Relaxed structures: I4/mmm In(110) on P63/mcm Hf5Si3(10-10)

12 cells of In(110) on 3 of Hf5Si3(10-10), with [1-11] along [1-213]; the film is strained by +1.1% and −4.2% in the plane and +3.5% along its normal. The learned potential PET-MAD placed the film on the substrate, for up to three pairs of terminations. DFT then relaxed up to 6 Å on each side of the interface, with the rest of the substrate held and the rest of the film rigid, and the same atoms of each slab alone.

The interface (Hf60In60Si36), relaxed in r2SCAN+rVV10:
156
Lattice="5.4561 7.8458 0 -10.9122 7.8458 0 0 0 38.4" pbc="T T F"
Si -9.553 6.978 7.496
Si -4.097 6.977 7.496
Si 1.359 6.978 7.496
Si -6.814 8.716 7.499
Si -1.358 8.716 7.499
Si 4.098 8.716 7.499
Hf -6.824 5.982 7.577
Hf -1.368 5.982 7.577
Hf 4.088 5.982 7.577
Hf -9.547 9.712 7.579
Hf -4.091 9.712 7.579
Hf 1.365 9.712 7.579
Hf -1.363 2.942 9.15
Hf -4.092 4.902 9.149
Hf 1.364 4.902 9.149
Hf -6.82 10.788 9.15
Hf -1.363 10.788 9.15
Hf -4.092 12.748 9.149
Hf 0 0.001 9.761
Hf -8.184 7.846 9.757
Hf -5.456 7.847 9.761
Hf -2.728 7.846 9.757
Hf 0 7.847 9.761
Hf 2.728 7.846 9.757
Si 1.368 2.39 10.147
Si -6.819 5.456 10.145
Si -1.363 5.456 10.145
Si -4.088 10.236 10.147
Si 1.368 10.236 10.147
Si -6.819 13.302 10.145
Si -1.364 1.54 11.619
Si -4.09 6.304 11.617
Si 1.366 6.304 11.617
Si -6.821 9.386 11.619
Si -1.364 9.386 11.619
Si -4.09 14.15 11.617
Hf -5.457 3.922 12.014
Hf -2.728 3.924 12.013
Hf -0.001 3.922 12.014
Hf 2.728 3.924 12.013
Hf -5.457 11.768 12.014
Hf -2.729 11.77 12.013
Hf -6.82 6.855 12.558
Hf -1.364 6.855 12.558
Hf 4.092 6.855 12.558
Hf -9.548 8.836 12.558
Hf -4.092 8.836 12.558
Hf 1.364 8.836 12.558
Hf -1.364 1.981 14.274
Si -4.092 3.064 14.274
Si 1.364 3.064 14.274
Si -1.364 4.782 14.274
Hf -4.092 5.865 14.274
Hf 1.364 5.865 14.274
Hf -6.82 9.827 14.274
Hf -1.364 9.827 14.274
Si -4.092 10.91 14.274
Si -6.82 12.628 14.274
Si -1.364 12.628 14.274
Hf -4.092 13.71 14.274
Hf -6.824 6.884 15.946
Hf -1.366 6.888 15.943
Hf 4.089 6.882 15.944
Hf -9.544 8.812 15.946
Hf -4.091 8.81 15.946
Hf 1.362 8.809 15.945
Hf -2.728 3.926 16.535
Hf -0.003 3.927 16.549
Hf 2.728 3.927 16.543
Hf -5.455 11.77 16.548
Hf -2.729 11.769 16.539
Hf -5.455 3.921 16.55
Si -1.367 1.52 16.935
Si -4.086 6.329 16.939
Si 1.365 6.325 16.944
Si -6.815 9.369 16.941
Si -1.372 9.37 16.945
Si -4.096 14.173 16.937
Si 1.365 2.364 18.326
Si -6.822 5.484 18.316
Si -1.373 5.497 18.316
Si -4.086 10.202 18.321
Si 1.374 10.206 18.318
Si -6.822 13.339 18.331
Hf 0.001 0.003 18.869
Hf -8.183 7.846 18.878
Hf -5.456 7.848 18.88
Hf -2.728 7.847 18.895
Hf -0.001 7.852 18.877
Hf 2.727 7.851 18.887
Hf -1.37 2.939 19.293
Hf -4.085 4.922 19.303
Hf 1.365 4.915 19.326
Hf -6.826 10.792 19.311
Hf -1.367 10.782 19.329
Hf -4.086 12.754 19.302
In 1.339 2.333 21.03
In -1.308 5.477 21.02
In -6.778 5.561 20.995
In -4.172 10.194 21.029
In 1.33 10.218 21.018
In -6.779 13.345 21.063
In -9.537 6.971 21.53
In -6.835 8.732 21.541
In 4.077 8.733 21.526
In -4.071 6.963 21.587
In 1.368 7.014 21.57
In -1.355 8.716 21.58
In -2.033 11.303 23.141
In -2.899 4.08 23.385
In 1.451 4.582 23.379
In -6.704 11.033 23.482
In -4.524 13.086 23.897
In -0.298 2.15 23.975
In -5.615 5.89 23.995
In -1.11 6.684 23.984
In 3.439 7.12 24.004
In -3.902 8.813 24.003
In 0.706 9.355 23.985
In -8.337 8.121 24.079
In -2.453 1.781 26.292
In -5.181 3.743 26.292
In -0.634 4.397 26.292
In -7.909 5.704 26.292
In -3.362 6.358 26.292
In 1.185 7.012 26.292
In -10.637 7.666 26.292
In -6.09 8.319 26.292
In -1.543 8.973 26.292
In -8.818 10.281 26.292
In -4.271 10.935 26.292
In -6.999 12.896 26.292
In -0.181 2.102 28.672
In -2.909 4.064 28.672
In 1.638 4.717 28.672
In -5.637 6.025 28.672
In -1.09 6.679 28.672
In 3.457 7.333 28.672
In -8.365 7.987 28.672
In -3.818 8.64 28.672
In 0.729 9.294 28.672
In -6.546 10.602 28.672
In -1.999 11.256 28.672
In -4.728 13.217 28.672
In -2.453 1.779 31.069
In -5.181 3.741 31.069
In -0.634 4.395 31.069
In -7.909 5.702 31.069
In -3.362 6.356 31.069
In 1.184 7.01 31.069
In -10.637 7.664 31.069
In -6.09 8.318 31.069
In -1.544 8.971 31.069
In -8.818 10.279 31.069
In -4.272 10.933 31.069
In -7 12.894 31.069

The strained slab of I4/mmm In(110) alone (In60), relaxed in r2SCAN+rVV10:
60
Lattice="5.4561 7.8458 0 -10.9122 7.8458 0 0 0 23.04" pbc="T T F"
In -2.462 1.779 6.525
In -5.189 3.74 6.525
In -0.643 4.394 6.525
In -7.918 5.702 6.525
In -3.371 6.355 6.525
In 1.176 7.009 6.525
In -10.646 7.663 6.525
In -6.099 8.317 6.525
In -1.552 8.971 6.525
In -8.827 10.278 6.525
In -4.28 10.932 6.525
In -7.008 12.894 6.525
In -0.188 2.105 8.964
In -2.916 4.066 8.964
In 1.63 4.72 8.964
In -5.644 6.028 8.964
In -1.098 6.682 8.964
In 3.449 7.335 8.964
In -8.373 7.989 8.964
In -3.826 8.643 8.964
In 0.721 9.297 8.964
In -6.554 10.605 8.964
In -2.007 11.258 8.964
In -4.735 13.22 8.964
In -2.461 1.779 11.52
In -5.189 3.74 11.52
In -0.642 4.394 11.52
In -7.917 5.702 11.52
In -3.37 6.355 11.52
In 1.177 7.009 11.52
In -10.645 7.663 11.52
In -6.098 8.317 11.52
In -1.551 8.971 11.52
In -8.826 10.278 11.52
In -4.279 10.932 11.52
In -7.007 12.894 11.52
In -0.189 2.1 13.9
In -2.917 4.061 13.9
In 1.63 4.715 13.9
In -5.645 6.022 13.9
In -1.098 6.676 13.9
In 3.449 7.33 13.9
In -8.373 7.984 13.9
In -3.826 8.638 13.9
In 0.721 9.292 13.9
In -6.554 10.599 13.9
In -2.007 11.253 13.9
In -4.736 13.214 13.9
In -2.461 1.777 16.297
In -5.189 3.738 16.297
In -0.642 4.392 16.297
In -7.917 5.7 16.297
In -3.37 6.353 16.297
In 1.177 7.007 16.297
In -10.645 7.661 16.297
In -6.098 8.315 16.297
In -1.552 8.969 16.297
In -8.826 10.276 16.297
In -4.28 10.93 16.297
In -7.008 12.892 16.297

The interface (Hf60In60Si36), relaxed in r2SCAN+rVV10:
156
Lattice="5.4561 7.8458 0 -10.9122 7.8458 0 0 0 38.4" pbc="T T F"
Si 1.361 2.375 7.358
Si -6.822 5.475 7.357
Si -1.366 5.475 7.357
Si -4.095 10.221 7.358
Si 1.361 10.221 7.358
Si -6.822 13.321 7.357
Hf -0.002 0.001 7.728
Hf -5.458 7.847 7.728
Hf -0.002 7.847 7.728
Hf -8.186 7.853 7.727
Hf -2.73 7.853 7.727
Hf 2.727 7.853 7.727
Hf -1.365 2.916 8.199
Hf -4.094 4.935 8.191
Hf 1.362 4.935 8.191
Hf -6.821 10.761 8.199
Hf -1.365 10.761 8.199
Hf -4.094 12.781 8.191
Hf 1.364 1.959 10.024
Hf -6.822 5.891 10.023
Hf -1.366 5.891 10.023
Hf 4.09 5.891 10.023
Si -9.549 6.966 9.976
Si -4.092 6.966 9.976
Si 1.364 6.966 9.976
Si -6.82 8.727 9.978
Si -1.364 8.727 9.978
Si 4.092 8.727 9.978
Hf -4.093 9.805 10.024
Hf 1.364 9.805 10.024
Hf -1.363 2.935 11.709
Hf -4.093 4.912 11.71
Hf 1.364 4.912 11.71
Hf -6.819 10.781 11.709
Hf -1.363 10.781 11.709
Hf -4.093 12.758 11.71
Hf 0 0 12.257
Hf -8.184 7.846 12.257
Hf -5.456 7.846 12.257
Hf -2.728 7.846 12.257
Hf 0 7.846 12.257
Hf 2.728 7.846 12.257
Si 1.364 2.391 12.646
Si -6.82 5.455 12.646
Si -1.364 5.455 12.646
Si -4.092 10.237 12.646
Si 1.364 10.237 12.646
Si -6.82 13.301 12.646
Si -1.364 1.532 14.133
Si -4.092 6.314 14.133
Si 1.364 6.314 14.133
Si -6.82 9.378 14.133
Si -1.364 9.378 14.133
Si -4.092 14.16 14.133
Hf -5.456 3.923 14.522
Hf 0.008 3.92 14.531
Hf 2.728 3.923 14.545
Hf -5.464 11.772 14.531
Hf -2.724 3.922 14.554
Hf -2.732 11.77 14.553
Hf -6.827 6.864 15.08
Hf -1.369 6.861 15.074
Hf 4.091 6.851 15.095
Hf -9.547 8.841 15.096
Hf -4.087 8.83 15.075
Hf 1.371 8.828 15.081
Hf -1.361 1.971 16.762
Si -4.115 3.038 16.793
Si 1.379 3.086 16.837
Si -1.31 4.8 16.788
Hf -4.097 5.888 16.759
Hf 1.38 5.89 16.778
Hf -6.835 9.803 16.778
Hf -1.359 9.804 16.758
Si -4.145 10.894 16.788
Si -6.834 12.607 16.837
Si -1.341 12.655 16.792
Hf -4.094 13.722 16.762
Hf -1.354 6.849 18.538
Hf 4.064 6.874 18.502
Hf -9.519 8.822 18.506
Hf -4.101 8.847 18.541
Hf -6.793 6.74 18.694
Hf 1.338 8.957 18.7
Hf -2.72 3.923 18.957
Hf -2.735 11.772 18.958
Hf -5.456 3.925 19.05
Hf 0.011 3.982 19.127
Hf -5.466 11.713 19.127
Hf 2.729 3.925 19.197
Si -1.325 1.585 19.367
Si -4.003 6.285 19.359
Si 1.365 6.376 19.371
Si -6.82 9.32 19.371
Si -1.452 9.412 19.358
Si -4.131 14.111 19.366
In 0.671 2.028 21.329
In -1.899 5.425 21.343
In -8.303 7.687 21.338
In -5.104 7.706 21.346
In -0.353 7.989 21.346
In 2.847 8.009 21.34
In -3.554 10.27 21.344
In -6.125 13.67 21.328
In -4.035 2.967 21.535
In -1.419 12.732 21.533
In 1.378 4.873 21.881
In -6.833 10.825 21.881
In 0 0.003 23.687
In -3.556 6.499 23.808
In -1.883 9.215 23.81
In -0.91 4.48 24.034
In -8.295 6.025 23.954
In 0.872 7.162 24.003
In -6.317 8.545 24.004
In 2.847 9.683 23.954
In -4.537 11.229 24.031
In -5.452 3.935 24.057
In 3.617 5.273 24.153
In -9.07 10.426 24.155
In -0.453 2.292 26.43
In -3.181 4.254 26.43
In 1.366 4.908 26.43
In -5.909 6.215 26.43
In -1.362 6.869 26.43
In 3.185 7.523 26.43
In -8.637 8.177 26.43
In -4.09 8.831 26.43
In 0.457 9.484 26.43
In -6.818 10.792 26.43
In -2.271 11.446 26.43
In -5 13.407 26.43
In 1.819 2.613 28.811
In -0.909 4.575 28.811
In 3.638 5.229 28.811
In -3.637 6.536 28.811
In 0.91 7.19 28.811
In 5.456 7.844 28.811
In -6.365 8.498 28.811
In -1.819 9.152 28.811
In 2.728 9.805 28.811
In -4.546 11.113 28.811
In 0 11.767 28.811
In -2.728 13.728 28.811
In -0.453 2.291 31.207
In -3.181 4.252 31.207
In 1.365 4.906 31.207
In -5.909 6.213 31.207
In -1.363 6.867 31.207
In 3.184 7.521 31.207
In -8.637 8.175 31.207
In -4.091 8.829 31.207
In 0.456 9.482 31.207
In -6.819 10.79 31.207
In -2.272 11.444 31.207
In -5 13.405 31.207

The interface (Hf60In60Si36), relaxed in r2SCAN+rVV10:
156
Lattice="5.4561 7.8458 0 -10.9122 7.8458 0 0 0 38.4" pbc="T T F"
Hf -1.361 2.814 7.428
Hf -4.096 5.035 7.427
Hf 1.36 5.035 7.427
Hf -6.818 10.66 7.428
Hf -1.361 10.66 7.428
Hf -4.096 12.881 7.427
Hf 0.001 0.001 7.873
Hf -8.184 7.845 7.87
Hf -5.456 7.847 7.873
Hf -2.728 7.845 7.87
Hf 0 7.847 7.873
Hf 2.728 7.845 7.87
Si 1.369 2.407 8.071
Si -6.819 5.44 8.066
Si -1.363 5.44 8.066
Si -4.088 10.253 8.071
Si 1.368 10.253 8.071
Si -6.819 13.286 8.066
Si -1.366 1.504 9.768
Si -4.092 6.341 9.767
Si 1.364 6.341 9.767
Si -6.822 9.35 9.768
Si -1.366 9.35 9.768
Si -4.092 14.187 9.767
Hf -5.457 3.923 10.059
Hf -2.729 3.925 10.057
Hf -0.001 3.923 10.059
Hf 2.727 3.925 10.057
Hf -5.457 11.769 10.059
Hf -2.729 11.771 10.057
Hf -6.824 6.837 10.648
Hf -1.367 6.837 10.648
Hf 4.089 6.837 10.648
Hf -9.55 8.854 10.649
Hf -4.094 8.854 10.649
Hf 1.363 8.854 10.649
Hf -1.364 1.981 12.364
Si -4.092 3.064 12.364
Si 1.364 3.064 12.364
Si -1.364 4.782 12.364
Hf -4.092 5.865 12.364
Hf 1.364 5.865 12.364
Hf -6.82 9.827 12.364
Hf -1.364 9.827 12.364
Si -4.092 10.91 12.364
Si -6.82 12.628 12.364
Si -1.364 12.628 12.364
Hf -4.092 13.71 12.364
Hf -6.82 6.855 14.079
Hf -1.364 6.855 14.079
Hf 4.092 6.855 14.079
Hf -9.548 8.836 14.079
Hf -4.092 8.836 14.079
Hf 1.364 8.836 14.079
Hf -5.458 3.928 14.633
Hf -2.727 3.926 14.63
Hf 0.001 3.92 14.635
Hf 2.728 3.922 14.639
Hf -5.457 11.768 14.638
Hf -2.73 11.762 14.639
Si -1.373 1.533 15.014
Si -4.091 6.315 15.013
Si 1.365 6.312 15.003
Si -6.812 9.379 15.009
Si -1.355 9.372 15.008
Si -4.09 14.159 14.999
Si 1.357 2.397 16.523
Si -6.825 5.448 16.525
Si -1.36 5.45 16.52
Si -4.104 10.23 16.538
Si 1.366 10.225 16.482
Si -6.82 13.295 16.535
Hf -8.183 7.845 16.864
Hf -5.455 7.842 16.919
Hf -2.726 7.845 16.91
Hf 0.005 7.832 16.892
Hf 2.73 7.831 16.907
Hf -5.454 15.677 16.891
Hf -1.364 2.93 17.435
Hf -4.084 4.896 17.41
Hf 1.365 4.927 17.43
Hf -6.836 10.776 17.433
Hf -1.379 10.765 17.403
Hf -4.103 12.759 17.4
Si -9.479 7.003 19.08
Si -4.069 6.96 19.115
Si 1.353 7.086 19.137
Si -1.282 8.646 19.09
Si -6.907 8.684 19.083
Si 4.061 8.664 19.108
Hf 1.378 9.845 19.106
Hf 1.306 1.907 19.164
Hf -1.379 5.849 19.189
Hf -6.791 5.938 19.185
Hf -4.058 9.752 19.206
Hf -6.815 13.732 19.205
In 1.284 4.691 20.463
In -1.195 10.94 20.493
In -3.953 12.501 20.526
In -6.737 10.988 20.641
In -1.536 3.067 20.728
In -4.112 4.704 20.708
In -2.509 7.864 21.417
In -5.666 8.006 21.395
In -5.386 15.46 21.387
In 2.052 8.38 21.666
In -9.356 9.992 22.204
In -7.21 5.708 22.383
In 3.442 5.688 22.433
In -0.717 5.796 22.408
In -3.362 10.491 22.832
In -0.336 11.137 23.394
In -3.114 4.569 23.634
In -1.331 1.892 23.691
In -6.664 9.948 23.721
In 0.198 8.25 24.034
In -5.123 12.721 23.997
In 1.244 4.322 24.131
In -8.832 7.526 24.052
In -4.186 7.749 24.081
In -1.132 3.68 26.356
In -3.86 5.641 26.356
In 0.686 6.295 26.356
In -6.588 7.602 26.356
In -2.042 8.256 26.356
In 2.505 8.91 26.356
In -9.317 9.564 26.356
In -4.77 10.218 26.356
In -0.223 10.871 26.356
In -7.498 12.179 26.356
In -2.951 12.833 26.356
In -5.679 14.794 26.356
In -0.679 1.385 28.736
In -3.407 3.347 28.736
In 1.139 4 28.736
In -6.135 5.308 28.736
In -1.589 5.962 28.736
In 2.958 6.616 28.736
In -8.863 7.27 28.736
In -4.317 7.923 28.736
In 0.23 8.577 28.736
In -7.045 9.885 28.736
In -2.498 10.539 28.736
In -5.226 12.5 28.736
In -1.133 3.678 31.133
In -3.861 5.639 31.133
In 0.686 6.293 31.133
In -6.589 7.601 31.133
In -2.042 8.254 31.133
In 2.505 8.908 31.133
In -9.317 9.562 31.133
In -4.77 10.216 31.133
In -0.223 10.87 31.133
In -7.498 12.177 31.133
In -2.951 12.831 31.133
In -5.679 14.793 31.133
